Relaxed structures from a DFT study of interstitial H near the interface of Si4O5N2 on Si(001)

They can include metastable forms and reference structures, such as a clean host or a free molecule. Learned potentials proposed many of the starting structures, and made any amorphous part.

A periodic cell (H7N22O54Si154, net moment 1 μB), relaxed in HSE06:
237
Lattice="11.5491 0 0 0 11.5491 0 -0.5436 -0.5228 28.8671" pbc="T T T"
O 10.905 7.279 0.174
O 3.29 11.321 0.346
O 0.381 11.352 0.333
Si 10.29 11.405 0.549
Si 9.294 3.826 0.561
O 5.135 6.038 0.606
Si 4.932 11.26 0.628
Si 2.187 3.566 0.663
Si 4.562 7.548 0.674
Si 5.169 3.293 0.826
Si 9.465 7.446 1.013
Si 2.266 7.588 1.045
Si 1.835 11.354 1.141
Si 9.563 1.789 1.832
O 5.556 8.082 1.848
Si 5.46 5.242 2.041
Si 1.799 5.524 2.044
Si 9.558 9.569 1.993
Si 5.478 1.466 2.134
Si 1.841 1.833 2.242
Si 9.384 5.505 2.222
Si 5.536 9.672 2.289
Si 1.816 9.427 2.399
Si 7.58 1.722 3.265
Si 11.358 1.863 3.421
Si 7.392 5.597 3.412
Si 11.404 5.556 3.433
Si 7.615 9.651 3.4
Si 3.652 5.566 3.52
Si 11.343 9.453 3.537
Si 3.7 1.728 3.638
Si 3.695 9.573 3.746
Si 7.5 3.648 4.734
Si 7.504 7.604 4.702
Si 7.587 -0.062 4.822
Si 11.364 7.493 4.82
Si 11.372 11.453 4.789
Si 3.708 3.689 4.92
Si 11.386 3.705 4.865
Si 3.707 7.52 4.88
Si 3.65 11.453 5.059
Si 9.414 7.532 6.133
Si 9.486 -0.1 6.19
Si 1.755 3.686 6.237
Si 5.653 3.674 6.217
Si 9.421 3.702 6.158
Si 1.745 7.536 6.189
Si 5.652 7.557 6.185
Si 5.668 11.431 6.226
Si 1.676 -0.11 6.257
Si 5.661 5.629 7.549
Si 9.432 5.63 7.532
Si 1.721 9.478 7.534
Si 9.459 9.482 7.498
Si 1.738 1.786 7.613
Si 5.64 1.772 7.595
Si 9.469 1.798 7.565
Si 1.758 5.63 7.575
Si 5.634 9.484 7.551
Si 3.694 1.761 8.92
Si 7.557 1.767 8.935
Si 3.711 5.638 8.908
Si 7.552 5.633 8.937
Si 11.367 5.635 8.917
Si 3.663 9.5 8.866
Si 7.561 9.495 8.9
Si 11.368 9.491 8.896
Si 11.378 1.787 8.954
Si 3.676 7.599 10.245
Si -0.159 -0.155 10.302
Si 3.679 -0.162 10.278
Si 7.552 -0.151 10.305
Si -0.154 3.703 10.288
Si 3.703 3.688 10.255
Si 7.551 3.69 10.264
Si -0.16 7.59 10.258
Si 7.561 7.585 10.262
Si 5.597 -0.154 11.64
Si 1.79 3.671 11.63
Si 5.627 3.696 11.606
Si 9.462 3.657 11.612
Si 1.758 7.564 11.639
Si 9.485 7.607 11.621
Si 5.614 7.663 11.577
Si 1.778 -0.163 11.675
Si 9.477 -0.141 11.676
Si 9.518 5.619 12.847
Si 5.585 5.706 12.819
Si 1.767 1.764 13.047
Si 5.6 1.771 12.983
Si 1.774 5.601 12.958
Si 9.472 1.778 13.051
Si 1.815 9.466 13.059
Si 5.651 9.52 13.071
Si 9.464 9.501 13.053
Si 7.551 5.782 14.039
Si -0.183 5.454 14.274
Si 3.74 5.689 14.26
Si -0.156 1.743 14.441
Si 3.715 1.806 14.393
Si 7.503 1.75 14.363
Si -0.144 9.438 14.377
Si 3.749 9.452 14.466
Si 7.574 9.619 14.493
Si 7.362 3.876 15.297
Si -0.102 7.4 15.533
Si 7.579 7.549 15.591
Si 3.66 3.811 15.665
Si -0.197 -0.215 15.78
Si 3.781 -0.121 15.75
Si 3.799 7.487 15.822
Si -0.235 3.627 15.877
Si 7.607 -0.007 16.005
Si 9.068 3.872 16.799
Si 5.623 4.46 16.773
Si 1.757 6.872 16.841
Si 9.528 7.089 16.808
Si 1.786 0.065 16.941
Si 5.826 6.807 16.941
Si 1.813 4.449 16.995
H 1.816 1.564 17.117
Si 5.588 -0.079 17.292
Si 9.621 -0.049 17.418
N 9.333 5.439 17.454
O 8.237 2.811 17.82
O 5.473 10.036 18.156
O 5.946 3.937 18.325
O 1.495 7.603 18.28
N 5.598 1.315 18.397
N 9.808 7.645 18.448
O 9.418 10.199 18.356
O 10.045 1.093 18.519
H 0.605 2.292 18.465
O 2.281 4.065 18.538
O 6.339 6.993 18.495
Si 6.818 2.599 18.611
Si 9.733 6.024 18.993
Si 1.938 11.145 19.208
Si 9.398 8.977 19.408
N 3.628 -0.278 19.509
N 0.517 2.428 19.466
O 11.158 5.482 19.533
O 3.551 8.514 19.514
Si 4.538 9.812 19.494
Si 4.432 1.238 19.723
Si 1.947 8.197 19.699
Si 10.737 1.5 19.944
Si 1.899 3.322 19.94
Si 7.166 7.085 19.893
N 7.837 8.685 20.044
N 1.299 9.751 20.028
O 7.251 2.334 20.135
N 8.499 5.94 20.15
N 3.268 2.387 20.48
O 10.349 9.236 20.735
O 11.112 0.164 20.759
O 1.412 7.087 20.79
O 5.463 9.648 20.801
O 7.524 -0.258 20.894
Si 0.451 5.75 20.896
H 6.153 6.858 20.925
O 9.838 2.339 20.986
O 1.447 4.451 21.066
Si 7.05 9.755 21.108
Si 0.048 10.223 21.107
N 5.214 1.121 21.29
Si 6.893 1.206 21.263
Si 8.992 5.658 21.767
H 2.763 0.418 22.046
Si 3.711 1.536 22.005
N 10.724 5.888 22.072
O 8.561 4.19 22.278
Si 9.043 2.656 22.355
O 7.708 1.743 22.553
O 8.078 6.716 22.581
O 7.323 9.282 22.642
O 0.594 10.341 22.637
Si 7.207 7.828 23.346
O 5.617 7.455 23.381
O 3.832 2.006 23.567
O 9.986 2.407 23.628
H 1.333 4.871 23.7
Si 10.926 6.171 23.76
O 10.746 7.751 24.108
Si 0.981 10.878 24.141
N 0.827 5.47 24.336
O 2.472 -0.069 24.394
H 7.056 4.389 24.359
O 3.201 8.088 24.352
O 9.617 5.538 24.491
O -0.013 0.532 24.551
Si 4.685 7.524 24.702
Si 3.545 1.049 24.89
Si 10.445 1.642 24.966
N 7.795 7.753 24.951
N 0.846 9.482 25.123
N 7.09 4.96 25.19
Si 8.356 6.098 25.342
O 4.888 0.295 25.4
O 4.593 6.04 25.384
Si 10.879 8.756 25.375
O 9.756 9.903 25.495
Si 2.166 8.502 25.553
O 9.211 0.907 25.706
N 5.343 8.633 25.839
O 11.033 2.754 25.97
Si 1.327 5.554 25.982
N 7.241 10.56 26.048
O 3.027 1.983 26.104
Si 7.022 8.839 26.062
Si 5.718 5.16 26.185
O 1.794 7.08 26.238
Si 8.87 10.999 26.308
O 2.461 4.485 26.41
Si 5.891 -0.066 26.645
O 10.883 7.909 26.746
O 2.922 9.384 26.662
N 5.081 3.689 26.806
Si 3.39 3.3 27.012
N -0.025 5.246 27.007
N 8.85 6.175 26.962
Si 4.414 9.117 27.185
O 6.447 1.309 27.296
Si -0.414 3.6 27.338
O 6.281 6.043 27.436
Si 10.443 6.507 27.439
O 7.418 8.39 27.577
Si 6.052 2.758 27.936
N 5.058 10.56 27.877
O 9.177 10.968 27.9
Si 7.61 6.81 27.966
O 0.689 2.847 28.232
O 4.342 7.917 28.248
O 9.842 3.556 28.27
O 7.4 3.429 28.518
H 1.201 7.295 28.556
N 3.17 2.989 28.724

A periodic cell (H7N22O54Si154, net moment 1 μB), relaxed in HSE06:
237
Lattice="11.5491 0 0 0 11.5491 0 -0.5436 -0.5228 28.8671" pbc="T T T"
O 10.907 7.271 0.154
O 3.299 11.326 0.341
O 0.393 11.358 0.321
Si 10.301 11.415 0.521
Si 9.295 3.828 0.561
O 5.152 6.035 0.611
Si 4.939 11.252 0.63
Si 2.186 3.572 0.671
Si 4.572 7.542 0.676
Si 5.174 3.296 0.832
Si 9.47 7.444 0.995
Si 2.273 7.588 1.039
Si 1.844 11.357 1.134
Si 9.57 1.79 1.822
O 5.554 8.079 1.858
Si 5.47 5.243 2.049
Si 1.799 5.53 2.047
Si 9.563 9.573 1.968
Si 5.483 1.465 2.133
Si 1.844 1.835 2.242
Si 9.387 5.51 2.218
Si 5.537 9.671 2.295
Si 1.821 9.429 2.392
Si 7.588 1.729 3.257
Si 11.36 1.867 3.419
Si 7.401 5.603 3.414
Si 11.404 5.562 3.434
Si 7.626 9.656 3.388
Si 3.655 5.57 3.52
Si 11.343 9.458 3.524
Si 3.704 1.733 3.636
Si 3.694 9.577 3.747
Si 7.508 3.653 4.733
Si 7.513 7.612 4.696
Si 7.598 -0.055 4.807
Si 11.364 7.502 4.818
Si 11.373 11.456 4.785
Si 3.712 3.693 4.922
Si 11.387 3.709 4.866
Si 3.71 7.524 4.88
Si 3.652 -0.09 5.056
Si 9.415 7.54 6.135
Si 5.679 -0.106 6.207
Si 9.487 -0.094 6.188
Si 1.758 3.692 6.24
Si 5.66 3.681 6.216
Si 9.423 3.708 6.164
Si 1.746 7.542 6.188
Si 5.661 7.565 6.176
Si 1.678 -0.104 6.253
Si 5.669 5.639 7.545
Si 9.431 5.639 7.538
Si 1.727 9.485 7.531
Si 5.652 9.5 7.527
Si 9.459 9.491 7.5
Si 1.739 1.789 7.612
Si 5.647 1.775 7.588
Si 9.468 1.802 7.569
Si 1.761 5.639 7.579
Si 3.69 9.517 8.835
Si 3.701 1.762 8.912
Si 7.554 1.771 8.943
Si 3.722 5.649 8.906
Si 7.549 5.645 8.948
Si 11.367 5.647 8.921
Si 7.559 9.509 8.902
Si 11.37 9.502 8.892
Si 11.379 1.791 8.955
Si 3.71 3.69 10.244
Si 3.711 7.631 10.219
Si 3.694 -0.166 10.264
Si -0.156 -0.149 10.306
Si 7.551 -0.146 10.32
Si -0.156 3.71 10.284
Si 7.538 3.695 10.271
Si -0.155 7.609 10.259
Si 7.554 7.604 10.27
Si 1.798 3.684 11.611
Si 5.616 3.691 11.624
Si 9.455 3.661 11.608
Si 1.799 7.621 11.591
Si 9.481 7.635 11.618
Si 5.614 7.671 11.607
Si 1.797 -0.164 11.657
Si 5.59 -0.155 11.656
Si 9.481 -0.135 11.688
Si 9.501 5.637 12.817
Si 5.573 5.7 12.842
Si 1.829 5.659 12.868
Si 1.782 1.765 13.012
Si 5.58 1.762 13.011
Si 9.456 1.787 13.06
Si 1.818 9.483 13.069
Si 5.638 9.532 13.111
Si 9.465 9.513 13.082
Si 7.551 5.761 14.044
Si -0.123 5.561 14.125
Si 3.714 5.7 14.283
Si -0.133 1.729 14.387
Si 7.488 1.714 14.391
Si 3.684 1.822 14.422
Si -0.137 9.45 14.409
Si 3.727 9.478 14.515
Si 7.571 9.627 14.53
Si 7.346 3.846 15.292
Si 0.224 3.746 15.518
Si -0.106 7.38 15.534
Si 7.553 7.529 15.579
Si 3.661 3.829 15.707
Si -0.193 -0.184 15.803
Si 3.718 -0.085 15.811
Si 3.762 7.492 15.851
Si 7.589 -0.014 16.087
H 10.169 2.991 16.689
Si 5.626 4.456 16.772
Si 9.494 7.002 16.76
Si 8.904 3.762 16.905
Si 5.799 6.8 16.93
Si 1.726 6.886 16.906
Si 1.734 0.201 17.026
H 1.734 1.7 17.046
Si 1.842 4.413 17.069
Si 5.523 -0.039 17.347
N 9.319 5.344 17.42
Si 9.653 -0.047 17.472
O 8.095 2.725 17.919
O 1.384 7.807 18.227
O 5.289 10.106 18.22
O 5.87 3.961 18.353
N 9.738 7.584 18.395
O 9.503 10.186 18.412
N 5.54 1.316 18.501
O 1.954 3.695 18.549
O 6.293 6.971 18.489
O 10.164 1.093 18.56
Si 6.698 2.616 18.715
Si 9.681 5.97 18.955
Si 1.789 -0.081 19.361
Si 9.381 8.907 19.392
O 11.105 5.418 19.48
O 3.389 8.627 19.602
Si 4.382 9.909 19.577
N 3.487 -0.157 19.666
Si 1.782 8.341 19.691
Si 4.451 1.257 19.864
N 0.985 1.468 19.945
Si 7.13 7.073 19.876
Si 1.873 3.017 20.027
N 7.789 8.681 19.993
N 1.143 9.954 20.034
Si 10.809 1.286 20.052
N 8.461 5.919 20.13
O 7.169 2.4 20.238
N 3.419 2.491 20.602
O 1.324 7.077 20.684
O 10.354 8.987 20.74
O 7.485 -0.271 20.825
Si 0.413 5.682 20.83
O 5.396 9.675 20.809
O 10.577 -0.051 20.919
O 10.057 2.438 20.914
H 6.127 6.859 20.921
O 1.285 4.271 20.977
Si 6.998 9.748 21.061
Si -0.126 10.153 21.177
Si 6.928 1.186 21.309
N 5.252 1.074 21.428
Si 8.983 5.634 21.739
N 10.718 5.861 22.038
H 2.744 0.558 22.136
Si 3.774 1.598 22.122
O 8.597 4.144 22.23
Si 9.184 2.646 22.288
O 7.911 1.65 22.505
O 8.062 6.681 22.562
O 7.307 9.26 22.587
O 0.533 10.333 22.662
Si 7.203 7.815 23.314
O 5.614 7.44 23.37
O 10.114 2.424 23.58
O 3.878 2.047 23.683
H 1.229 4.731 23.727
Si 10.929 6.158 23.724
O 10.769 7.74 24.08
Si 0.987 10.867 24.155
H 7.054 4.378 24.344
N 0.83 5.455 24.307
O 3.21 8.084 24.348
O 2.486 -0.08 24.398
O 9.615 5.534 24.456
O 0.02 0.528 24.59
Si 4.692 7.514 24.696
Si 3.548 1.028 24.947
Si 10.469 1.646 24.945
N 7.803 7.75 24.919
N 0.86 9.468 25.127
N 7.09 4.951 25.173
Si 8.358 6.091 25.315
O 4.891 0.263 25.427
O 4.594 6.03 25.379
Si 10.888 8.742 25.354
O 9.769 9.896 25.466
O 9.206 0.905 25.633
Si 2.178 8.486 25.552
N 5.355 8.622 25.832
O 11.021 2.75 25.977
Si 1.328 5.534 25.959
Si 7.036 8.832 26.041
N 7.255 10.553 26.04
O 3.021 1.935 26.175
Si 5.72 5.146 26.175
O 1.794 7.057 26.216
Si 8.886 11.003 26.271
O 2.456 4.454 26.381
Si 5.908 -0.083 26.66
O 10.883 7.895 26.723
O 2.935 9.357 26.67
N 5.081 3.677 26.802
N 8.855 6.162 26.936
Si 3.388 3.29 27.024
N -0.017 5.236 26.997
Si 4.433 9.099 27.186
O 6.455 1.299 27.306
Si -0.41 3.596 27.342
O 6.288 6.029 27.424
Si 10.446 6.495 27.419
O 7.437 8.378 27.553
Si 6.055 2.752 27.936
Si 7.619 6.797 27.945
N 5.077 10.538 27.886
O 9.21 10.998 27.862
O 0.695 2.844 28.234
O 4.366 7.899 28.247
O 9.85 3.566 28.279
O 7.405 3.425 28.509
H 1.209 7.291 28.549
N 3.173 3.01 28.74

A periodic cell (H7N22O54Si154, charge -1), relaxed in HSE06:
237
Lattice="11.5491 0 0 0 11.5491 0 -0.5436 -0.5228 28.8671" pbc="T T T"
O 10.92 7.272 0.164
O 3.308 11.317 0.344
O 0.401 11.351 0.323
Si 10.308 11.409 0.52
Si 9.305 3.821 0.577
O 5.159 6.025 0.617
Si 4.949 11.242 0.632
Si 2.199 3.565 0.68
Si 4.583 7.533 0.681
Si 5.186 3.286 0.842
Si 9.482 7.44 1.004
Si 2.285 7.581 1.045
Si 1.852 11.35 1.137
Si 9.579 1.78 1.83
O 5.571 8.072 1.857
Si 9.572 9.57 1.974
Si 5.494 1.452 2.138
Si 5.48 5.234 2.056
Si 1.809 5.523 2.053
Si 1.854 1.826 2.248
Si 9.394 5.507 2.228
Si 5.548 9.663 2.299
Si 1.83 9.423 2.396
Si 7.597 1.718 3.267
Si 11.37 1.853 3.425
Si 7.409 5.599 3.424
Si 11.414 5.556 3.439
Si 7.634 9.65 3.396
Si 3.666 5.561 3.525
Si 11.353 9.452 3.53
Si 3.716 1.721 3.64
Si 3.706 9.568 3.75
Si 7.517 3.646 4.738
Si 7.521 7.607 4.708
Si 7.608 -0.065 4.822
Si 11.374 7.495 4.823
Si 11.387 11.445 4.796
Si 3.723 3.683 4.923
Si 11.394 3.7 4.864
Si 3.721 7.515 4.883
Si 3.667 11.449 5.062
Si 9.427 7.533 6.144
Si 9.501 -0.104 6.2
Si 1.765 3.679 6.231
Si 5.669 3.677 6.22
Si 9.434 3.699 6.167
Si 1.759 7.533 6.191
Si 5.667 7.56 6.187
Si 5.688 11.435 6.223
Si 1.695 11.432 6.263
Si 9.44 5.628 7.543
Si 1.751 9.472 7.542
Si 5.657 9.491 7.546
Si 9.477 9.48 7.515
Si 1.751 1.785 7.611
Si 5.66 1.776 7.596
Si 9.483 1.796 7.576
Si 1.764 5.621 7.569
Si 5.673 5.632 7.554
Si 3.71 1.771 8.912
Si 7.569 1.77 8.948
Si 3.713 5.635 8.902
Si 11.38 5.629 8.921
Si -0.152 9.488 8.9
Si 3.701 9.505 8.871
Si 7.57 9.499 8.911
Si -0.151 1.782 8.959
Si 7.557 5.635 8.951
Si 3.7 7.593 10.237
Si -0.131 -0.159 10.307
Si 3.702 -0.144 10.269
Si 7.561 -0.15 10.319
Si -0.141 3.698 10.293
Si 3.719 3.692 10.258
Si 7.556 3.692 10.283
Si -0.134 7.586 10.26
Si 7.565 7.59 10.275
Si 1.808 3.687 11.632
Si 5.63 3.68 11.633
Si 9.476 3.651 11.621
Si 1.794 7.614 11.635
Si 5.613 7.608 11.599
Si 9.505 7.625 11.609
Si 9.5 -0.151 11.671
Si 1.815 -0.14 11.674
Si 5.598 -0.142 11.653
Si 9.568 5.639 12.818
Si 1.872 5.647 12.918
Si 5.66 5.658 12.894
Si 5.612 1.769 13.034
Si 9.474 1.759 13.047
Si 5.567 9.492 13.025
Si 1.785 1.782 13.052
Si 1.79 9.514 13.086
Si 9.458 9.501 13.062
Si 7.662 5.674 14.105
Si -0.083 5.61 14.179
Si 3.787 5.653 14.311
Si 7.527 1.636 14.399
Si -0.147 1.773 14.424
Si 3.706 1.799 14.444
Si -0.165 9.602 14.432
Si 7.473 9.556 14.376
Si 3.711 9.445 14.509
Si 7.68 3.74 15.392
Si -0.026 7.523 15.505
Si 7.58 7.545 15.531
Si 0.003 3.781 15.671
Si 3.607 -0.128 15.817
Si 3.796 3.79 15.762
Si 11.149 -0.059 15.912
Si 3.825 7.451 15.864
Si 7.484 -0.217 15.956
Si 5.895 4.324 16.743
Si 9.568 7.335 16.731
Si 9.533 4.082 16.788
Si 5.883 6.713 16.92
Si 1.765 6.918 16.916
Si 1.621 0.234 17.026
H 1.744 1.729 17.043
Si 1.881 4.415 17.037
Si 5.431 -0.168 17.292
N 9.448 5.703 17.324
Si 9.284 0.271 17.605
O 8.079 1.496 17.735
H 9.529 3.33 18.053
O 6.4 3.669 18.19
O 5.195 10.012 18.227
O 1.415 7.821 18.25
N 9.746 7.877 18.398
N 5.482 1.182 18.469
O 2.002 3.741 18.54
O 6.32 6.94 18.487
O 10.348 1.147 18.604
Si 6.893 2.174 18.576
O 9.162 10.496 18.592
Si 9.74 6.224 18.901
Si 1.77 -0.027 19.364
O 11.141 5.607 19.438
Si 9.256 9.13 19.434
Si 4.335 9.923 19.618
N 3.456 -0.138 19.709
Si 1.746 8.395 19.718
O 3.352 8.645 19.698
Si 4.455 1.262 19.85
Si 7.133 7.085 19.878
N 1.049 1.536 19.997
Si 1.919 3.073 20.022
N 1.09 10.006 20.033
Si 10.877 1.381 20.1
O 7.358 2.203 20.119
N 8.533 6.023 20.083
N 7.707 8.704 20.052
N 3.47 2.55 20.594
O 1.303 7.16 20.741
Si 0.424 5.75 20.816
O 10.245 9.155 20.784
O 1.303 4.344 20.941
H 6.136 6.786 20.912
O 5.337 9.736 20.87
O 7.513 -0.321 20.988
O 10.631 0.089 21.036
O 10.128 2.548 20.955
Si 6.93 9.737 21.146
Si -0.152 10.236 21.2
Si 6.985 1.174 21.319
N 5.3 1.142 21.403
Si 9.009 5.677 21.69
N 10.732 5.877 22.035
H 2.799 0.613 22.14
Si 3.827 1.654 22.11
O 8.588 4.2 22.195
Si 9.202 2.712 22.289
O 7.922 1.729 22.514
O 8.085 6.697 22.55
O 7.223 9.237 22.669
O 0.544 10.329 22.682
Si 7.19 7.771 23.336
O 5.612 7.35 23.395
O 10.101 2.481 23.61
O 3.924 2.071 23.69
H 1.263 4.754 23.714
Si 10.936 6.151 23.722
O 10.786 7.732 24.096
Si 0.991 10.881 24.159
N 0.835 5.444 24.314
O 2.489 -0.058 24.397
H 7.06 4.362 24.361
O 3.216 8.066 24.36
O 9.629 5.526 24.468
O 0.017 0.545 24.588
Si 4.691 7.484 24.714
Si 3.566 1.041 24.935
Si 10.463 1.66 24.945
N 7.806 7.721 24.936
N 0.869 9.48 25.141
N 7.099 4.936 25.191
Si 8.372 6.073 25.329
O 4.898 0.259 25.43
O 4.59 6.013 25.423
Si 10.9 8.742 25.36
O 9.774 9.891 25.467
O 9.204 0.902 25.629
Si 2.181 8.485 25.556
N 5.363 8.607 25.834
O 11.017 2.741 26.003
Si 1.334 5.529 25.962
Si 7.044 8.817 26.044
N 7.261 10.54 26.044
O 3.034 1.938 26.173
Si 5.733 5.133 26.195
O 1.792 7.056 26.22
Si 8.891 11 26.268
O 2.465 4.453 26.397
Si 5.914 -0.094 26.659
O 10.887 7.9 26.735
O 2.945 9.349 26.675
N 5.093 3.665 26.818
Si 3.397 3.284 27.032
N -0.007 5.234 27.006
N 8.869 6.151 26.95
Si 4.442 9.087 27.187
O 6.462 1.284 27.314
Si -0.401 3.596 27.357
O 6.304 6.014 27.445
Si 10.459 6.495 27.428
O 7.443 8.37 27.559
Si 6.066 2.736 27.947
N 5.086 10.527 27.888
O 9.22 10.996 27.861
Si 7.633 6.79 27.955
O 0.709 2.842 28.242
O 4.374 7.888 28.249
O 9.869 3.573 28.307
O 7.421 3.406 28.514
H 1.225 7.283 28.553
N 3.185 2.999 28.748

A periodic cell (H7N22O54Si154, charge -1), relaxed in HSE06:
237
Lattice="11.5491 0 0 0 11.5491 0 -0.5436 -0.5228 28.8671" pbc="T T T"
O 10.914 7.276 0.152
O 3.306 11.318 0.345
O 0.401 11.351 0.321
Si 10.309 11.41 0.522
Si 9.301 3.823 0.571
O 5.161 6.032 0.616
Si 4.946 11.247 0.637
Si 2.183 3.572 0.672
Si 4.58 7.538 0.681
Si 5.177 3.296 0.842
Si 9.48 7.443 1
Si 2.282 7.584 1.047
Si 1.851 11.352 1.139
Si 9.58 1.784 1.828
O 5.573 8.079 1.851
Si 9.574 9.57 1.976
Si 5.493 1.46 2.135
Si 5.481 5.242 2.056
Si 1.804 5.526 2.053
Si 1.851 1.831 2.244
Si 9.397 5.509 2.224
Si 5.55 9.667 2.3
Si 1.832 9.426 2.399
Si 7.598 1.722 3.263
Si 11.372 1.859 3.427
Si 7.413 5.602 3.422
Si 11.414 5.56 3.442
Si 7.638 9.653 3.397
Si 3.666 5.565 3.524
Si 11.356 9.455 3.534
Si 3.716 1.727 3.638
Si 3.709 9.571 3.753
Si 7.525 3.648 4.736
Si 7.528 7.609 4.708
Si 7.614 -0.061 4.819
Si 11.38 7.498 4.827
Si 11.393 11.45 4.798
Si 3.73 3.687 4.924
Si 11.403 3.704 4.87
Si 3.727 7.518 4.885
Si 3.673 11.455 5.062
Si 9.433 7.536 6.146
Si 5.696 -0.112 6.222
Si 9.506 -0.1 6.199
Si 1.778 3.686 6.24
Si 5.679 3.677 6.218
Si 9.441 3.702 6.167
Si 1.768 7.537 6.195
Si 5.676 7.56 6.188
Si 1.703 -0.11 6.266
Si 9.451 5.63 7.544
Si 1.761 9.477 7.544
Si 5.67 9.493 7.546
Si 9.482 9.485 7.513
Si 1.766 1.789 7.62
Si 5.674 1.777 7.596
Si 9.492 1.8 7.576
Si 1.784 5.63 7.58
Si 5.691 5.631 7.554
Si 3.731 1.771 8.921
Si -0.157 5.636 8.92
Si 3.741 5.641 8.912
Si -0.145 9.493 8.896
Si 3.715 9.507 8.869
Si 7.582 9.499 8.916
Si -0.143 1.787 8.96
Si 7.581 1.769 8.952
Si 7.573 5.637 8.956
Si 3.746 7.604 10.246
Si -0.124 -0.155 10.305
Si 3.731 -0.15 10.275
Si 7.579 -0.149 10.326
Si -0.129 3.705 10.292
Si 3.743 3.694 10.266
Si 7.572 3.691 10.286
Si -0.129 7.594 10.257
Si 7.585 7.591 10.283
Si 1.821 3.678 11.628
Si 5.653 3.696 11.647
Si 9.492 3.658 11.625
Si 1.816 7.597 11.599
Si 9.519 7.635 11.624
Si 5.654 7.651 11.635
Si 5.624 -0.157 11.671
Si 9.516 -0.164 11.683
Si 1.83 -0.148 11.659
Si 9.555 5.643 12.829
Si 1.866 5.645 12.901
Si 5.671 5.686 12.901
Si 1.805 1.766 13.046
Si 5.628 1.768 13.027
Si 9.498 1.759 13.041
Si 1.85 9.484 13.036
Si 5.708 9.524 13.113
Si 9.441 9.502 13.096
Si 7.656 5.761 14.132
Si -0.086 5.561 14.17
Si 3.772 5.674 14.289
Si -0.127 1.738 14.421
Si 7.552 1.739 14.378
Si 3.727 1.809 14.437
Si -0.104 9.487 14.352
Si 3.757 9.438 14.468
Si 7.576 9.784 14.577
Si 7.608 3.824 15.396
Si -0.02 7.457 15.507
Si 7.617 7.655 15.538
Si -0.014 3.739 15.677
Si 3.757 3.815 15.734
Si -0.215 -0.203 15.81
Si 3.678 -0.147 15.77
Si 3.818 7.472 15.842
Si 7.544 0.392 16.379
Si 9.482 4.025 16.748
Si 5.801 4.439 16.737
Si 9.579 7.276 16.755
Si 5.889 6.803 16.881
Si 1.778 6.884 16.904
Si 1.72 0.178 17.017
H 1.754 1.675 17.042
Si 1.857 4.385 17.046
O 7.535 1.859 17.347
N 9.426 5.635 17.311
Si 5.39 -0.117 17.364
Si 9.62 -0.036 17.491
H 9.453 3.252 17.999
O 1.419 7.786 18.235
O 6.084 3.873 18.284
O 5.153 10.057 18.282
N 9.801 7.746 18.443
O 10.165 1.131 18.548
N 5.235 1.275 18.476
Si 6.581 2.35 18.518
O 6.293 6.975 18.468
O 9.431 10.286 18.536
O 1.969 3.703 18.554
Si 9.711 6.101 18.9
Si 1.73 -0.096 19.363
O 11.094 5.463 19.45
Si 9.33 8.988 19.474
Si 1.72 8.338 19.712
O 3.324 8.604 19.731
Si 4.298 9.892 19.671
N 3.385 -0.197 19.809
Si 4.325 1.241 19.901
N 0.963 1.476 19.929
Si 7.113 7.066 19.855
Si 10.792 1.321 20.038
O 7.27 2.191 19.974
Si 1.839 3.025 20.029
N 7.733 8.677 20.026
N 1.039 9.944 20.016
N 8.485 5.965 20.077
N 3.357 2.506 20.659
O 1.262 7.091 20.713
Si 0.377 5.687 20.816
O 7.459 -0.32 20.859
O 10.074 2.497 20.902
H 6.115 6.795 20.895
O 10.252 9.057 20.862
O 5.339 9.674 20.885
O 10.559 0.012 20.953
O 1.24 4.278 20.969
Si 6.942 9.723 21.103
Si 6.932 1.177 21.205
Si -0.176 10.195 21.204
N 5.256 1.15 21.399
Si 8.972 5.652 21.689
N 10.694 5.859 22.032
H 2.811 0.556 22.213
Si 3.792 1.637 22.16
Si 9.168 2.678 22.248
O 8.566 4.17 22.189
O 7.879 1.704 22.403
O 8.055 6.681 22.545
O 7.27 9.25 22.632
O 0.533 10.372 22.67
Si 7.192 7.791 23.321
O 5.607 7.398 23.381
O 10.055 2.43 23.573
O 3.903 2.079 23.726
H 1.258 4.771 23.696
Si 10.914 6.15 23.713
O 10.764 7.733 24.079
Si 0.978 10.89 24.164
H 7.045 4.374 24.35
N 0.817 5.448 24.302
O 2.473 -0.057 24.429
O 3.208 8.079 24.35
O 9.611 5.525 24.465
O 0.003 0.549 24.596
Si 4.686 7.502 24.703
Si 10.439 1.659 24.934
N 7.797 7.733 24.926
Si 3.55 1.04 24.966
N 0.855 9.476 25.124
N 7.086 4.941 25.183
Si 8.355 6.08 25.323
Si 10.884 8.741 25.346
O 4.887 0.26 25.441
O 4.586 6.024 25.401
Si 2.171 8.489 25.548
O 9.764 9.896 25.459
O 9.188 0.904 25.634
N 5.352 8.615 25.833
O 10.992 2.76 25.972
Si 1.323 5.533 25.95
Si 7.034 8.822 26.041
N 7.253 10.545 26.046
O 3.02 1.935 26.203
Si 5.719 5.142 26.186
O 1.784 7.059 26.208
Si 8.883 10.999 26.271
O 2.455 4.457 26.382
Si 5.908 -0.09 26.667
O 10.876 7.898 26.719
O 2.932 9.355 26.669
N 5.081 3.674 26.814
N 8.855 6.155 26.944
Si 3.386 3.296 27.037
N -0.019 5.237 26.993
Si 4.429 9.094 27.186
O 6.453 1.292 27.317
Si -0.413 3.598 27.34
O 6.291 6.024 27.434
Si 10.447 6.497 27.417
O 7.436 8.373 27.555
Si 6.055 2.746 27.946
N 5.079 10.529 27.891
O 9.219 10.992 27.861
Si 7.622 6.793 27.953
O 0.703 2.848 28.223
O 4.359 7.892 28.245
O 9.858 3.567 28.292
O 7.412 3.414 28.515
H 1.222 7.285 28.554
N 3.174 3.018 28.752
